Relaxed structures: Immm Ti3B4(001) on P63/mmc Ru(0001)

7 cells of Ti3B4(001) on 11 of Ru(0001), with [1-20] along [5-4-10]; the film is strained by +2.4% and −1.9% in the plane and −0.2% along its normal. The learned potential PET-MAD placed the film on the substrate, for up to three pairs of terminations. DFT then relaxed up to 6 Å on each side of the interface, with the rest of the substrate held and the rest of the film rigid, and the same atoms of each slab alone.

The interface (56 B, 66 Ru and 42 Ti atoms), relaxed in r2SCAN+rVV10:
164
Lattice="-1.3496 7.0126 0 -9.4471 -2.3375 0 0 0 38.4" pbc="T T F"
Ru -9.446 -0.78 6.949
Ru -6.747 -0.78 6.949
Ru -4.048 -0.78 6.949
Ru -8.097 1.557 6.949
Ru -5.398 1.557 6.949
Ru -2.698 1.557 6.949
Ru -9.446 3.895 6.949
Ru -6.747 3.895 6.949
Ru -4.048 3.895 6.949
Ru -1.349 3.895 6.949
Ru -2.698 6.232 6.949
Ru -8.097 -1.558 9.001
Ru -9.447 0.78 9.001
Ru -6.748 0.779 9.001
Ru -4.049 0.78 9.001
Ru -1.349 0.779 9.001
Ru -8.097 3.117 9.001
Ru -5.398 3.117 9.001
Ru -2.699 3.117 9.001
Ru -6.748 5.455 9.001
Ru -4.049 5.455 9.001
Ru -1.349 5.455 9.001
Ru -9.448 -0.78 11.153
Ru -6.749 -0.78 11.153
Ru -4.049 -0.78 11.153
Ru -8.098 1.557 11.153
Ru -5.399 1.557 11.153
Ru -2.7 1.557 11.153
Ru -9.448 3.895 11.153
Ru -6.749 3.895 11.153
Ru -4.049 3.895 11.153
Ru -1.35 3.895 11.153
Ru -2.7 6.232 11.153
Ru -8.102 -1.577 13.323
Ru -9.433 0.769 13.309
Ru -6.765 0.768 13.304
Ru -4.07 0.778 13.27
Ru -1.318 0.785 13.287
Ru -8.103 3.093 13.329
Ru -5.421 3.122 13.294
Ru -2.679 3.127 13.274
Ru -6.771 5.447 13.286
Ru -4.056 5.455 13.256
Ru -1.323 5.451 13.288
Ru -4.037 -0.775 15.346
Ru -2.693 1.55 15.314
Ru -4.037 3.902 15.326
Ru -2.687 6.224 15.324
Ru -5.396 1.576 15.389
Ru -6.785 3.884 15.437
Ru -1.304 3.897 15.429
Ru -6.777 -0.803 15.459
Ru -9.399 -0.747 15.47
Ru -9.426 3.897 15.497
Ru -8.106 1.555 15.559
Ru -1.383 0.749 17.369
Ru -4.001 0.787 17.447
Ru -2.707 3.057 17.391
Ru -6.676 5.471 17.432
Ru -4.001 5.461 17.409
Ru -6.638 0.73 17.526
Ru -5.32 3.192 17.459
Ru -1.44 5.469 17.477
Ru -9.592 0.85 17.835
Ru -8.095 -1.573 17.923
Ru -7.911 3.002 17.883
Ti -3.439 -0.441 19.653
Ti -7.867 0.602 19.705
Ti -0.903 1.251 19.662
Ti -5.389 2.201 19.679
Ti -9.772 3.253 19.68
Ti -2.851 3.96 19.66
Ti -7.294 4.934 19.697
B -8.152 -1.583 20.39
B -10.074 1.085 20.426
B -7.584 2.758 20.425
B -5.657 0.077 20.507
B -3.153 1.751 20.481
B -5.072 4.411 20.49
B -2.556 6.087 20.503
B -6.913 -0.752 21.338
B -4.389 0.901 21.331
B -8.832 1.922 21.337
B -1.892 2.596 21.307
B -6.322 3.574 21.325
B -10.75 4.59 21.325
B -3.82 5.258 21.329
Ti -9.12 -0.251 22.193
Ti -2.18 0.413 22.204
Ti -6.616 1.418 22.217
Ti -4.107 3.082 22.201
Ti -8.543 4.091 22.194
Ti -1.598 4.754 22.212
Ti -6.031 5.755 22.215
B -6.909 -0.759 23.099
B -4.397 0.912 23.103
B -8.83 1.918 23.093
B -1.884 2.588 23.088
B -6.329 3.582 23.097
B -10.751 4.593 23.093
B -3.817 5.255 23.101
B -8.156 -1.59 24.023
B -5.649 0.076 24.019
B -10.085 1.084 24.012
B -3.139 1.75 24.01
B -7.577 2.749 24.02
B -5.071 4.418 24.016
B -2.562 6.092 24.011
Ti -3.432 -0.421 24.734
Ti -7.866 0.58 24.734
Ti -0.925 1.248 24.734
Ti -5.36 2.25 24.734
Ti -9.794 3.252 24.734
Ti -2.854 3.92 24.734
Ti -7.288 4.921 24.734
Ti -8.156 -1.59 26.521
Ti -5.65 0.08 26.521
Ti -10.084 1.082 26.521
Ti -3.144 1.75 26.521
Ti -7.578 2.751 26.521
Ti -5.072 4.421 26.521
Ti -2.565 6.091 26.521
B -3.432 -0.421 27.224
B -7.866 0.581 27.224
B -0.926 1.249 27.224
B -5.36 2.251 27.224
B -9.794 3.252 27.224
B -2.853 3.92 27.224
B -7.288 4.922 27.224
B -9.12 -0.254 28.138
B -2.179 0.414 28.138
B -6.613 1.416 28.138
B -4.107 3.086 28.138
B -8.541 4.088 28.138
B -1.6 4.755 28.138
B -6.035 5.757 28.138
Ti -6.902 -0.755 29.036
Ti -4.396 0.914 29.036
Ti -8.83 1.916 29.036
Ti -1.889 2.584 29.036
Ti -6.324 3.586 29.036
Ti -10.758 4.588 29.036
Ti -3.817 5.255 29.036
B -9.118 -0.254 29.905
B -2.178 0.414 29.905
B -6.612 1.415 29.905
B -4.106 3.085 29.905
B -8.54 4.087 29.905
B -1.599 4.755 29.905
B -6.034 5.757 29.905
B -3.431 -0.42 30.834
B -7.865 0.582 30.834
B -0.924 1.25 30.834
B -5.359 2.251 30.834
B -9.793 3.253 30.834
B -2.853 3.921 30.834
B -7.287 4.923 30.834
Ti -8.155 -1.588 31.483
Ti -5.649 0.081 31.483
Ti -10.084 1.083 31.483
Ti -3.143 1.751 31.483
Ti -7.577 2.753 31.483
Ti -5.071 4.422 31.483
Ti -2.564 6.092 31.483

The strained slab of Immm Ti3B4(001) alone (56 B and 42 Ti atoms), relaxed in r2SCAN+rVV10:
98
Lattice="-1.3496 7.0126 0 -9.4471 -2.3375 0 0 0 25.6" pbc="T T F"
Ti -3.428 -0.421 6.93
Ti -7.862 0.581 6.93
Ti -0.921 1.249 6.93
Ti -5.356 2.251 6.93
Ti -9.79 3.252 6.93
Ti -2.849 3.92 6.93
Ti -7.284 4.922 6.93
B -8.151 -1.59 7.61
B -5.645 0.08 7.61
B -10.079 1.082 7.61
B -3.138 1.75 7.61
B -7.573 2.752 7.61
B -5.066 4.421 7.61
B -2.56 6.091 7.61
B -6.898 -0.755 8.514
B -4.391 0.915 8.514
B -8.826 1.917 8.514
B -1.885 2.584 8.514
B -6.319 3.586 8.514
B -10.754 4.588 8.514
B -3.813 5.256 8.514
Ti -9.115 -0.254 9.388
Ti -2.175 0.414 9.388
Ti -6.609 1.416 9.388
Ti -4.102 3.085 9.388
Ti -8.537 4.087 9.388
Ti -1.596 4.755 9.388
Ti -6.03 5.757 9.388
B -6.898 -0.755 10.282
B -4.391 0.915 10.282
B -8.826 1.917 10.282
B -1.885 2.584 10.282
B -6.319 3.586 10.282
B -10.754 4.588 10.282
B -3.813 5.256 10.282
B -8.151 -1.59 11.209
B -5.645 0.08 11.209
B -10.079 1.082 11.209
B -3.139 1.75 11.209
B -7.573 2.752 11.209
B -5.066 4.421 11.209
B -2.56 6.091 11.209
Ti -3.428 -0.421 11.907
Ti -7.862 0.581 11.907
Ti -0.921 1.249 11.907
Ti -5.356 2.251 11.907
Ti -9.79 3.252 11.907
Ti -2.849 3.92 11.907
Ti -7.284 4.922 11.907
Ti -8.152 -1.589 13.694
Ti -5.646 0.08 13.694
Ti -10.08 1.082 13.694
Ti -3.139 1.75 13.694
Ti -7.574 2.752 13.694
Ti -5.067 4.422 13.694
Ti -2.561 6.091 13.694
B -3.428 -0.42 14.397
B -7.862 0.581 14.397
B -0.921 1.249 14.397
B -5.356 2.251 14.397
B -9.79 3.253 14.397
B -2.849 3.921 14.397
B -7.284 4.923 14.397
B -9.115 -0.253 15.31
B -2.175 0.415 15.31
B -6.609 1.417 15.31
B -4.103 3.086 15.31
B -8.537 4.088 15.31
B -1.596 4.756 15.31
B -6.031 5.758 15.31
Ti -6.898 -0.755 16.208
Ti -4.391 0.915 16.208
Ti -8.826 1.917 16.208
Ti -1.885 2.584 16.208
Ti -6.319 3.586 16.208
Ti -10.754 4.588 16.208
Ti -3.813 5.256 16.208
B -9.114 -0.254 17.077
B -2.173 0.414 17.077
B -6.608 1.416 17.077
B -4.101 3.086 17.077
B -8.536 4.088 17.077
B -1.595 4.755 17.077
B -6.029 5.757 17.077
B -3.427 -0.419 18.006
B -7.861 0.582 18.006
B -0.92 1.25 18.006
B -5.355 2.252 18.006
B -9.789 3.254 18.006
B -2.848 3.922 18.006
B -7.282 4.923 18.006
Ti -8.151 -1.588 18.655
Ti -5.645 0.082 18.655
Ti -10.079 1.084 18.655
Ti -3.139 1.752 18.655
Ti -7.573 2.753 18.655
Ti -5.066 4.423 18.655
Ti -2.56 6.093 18.655
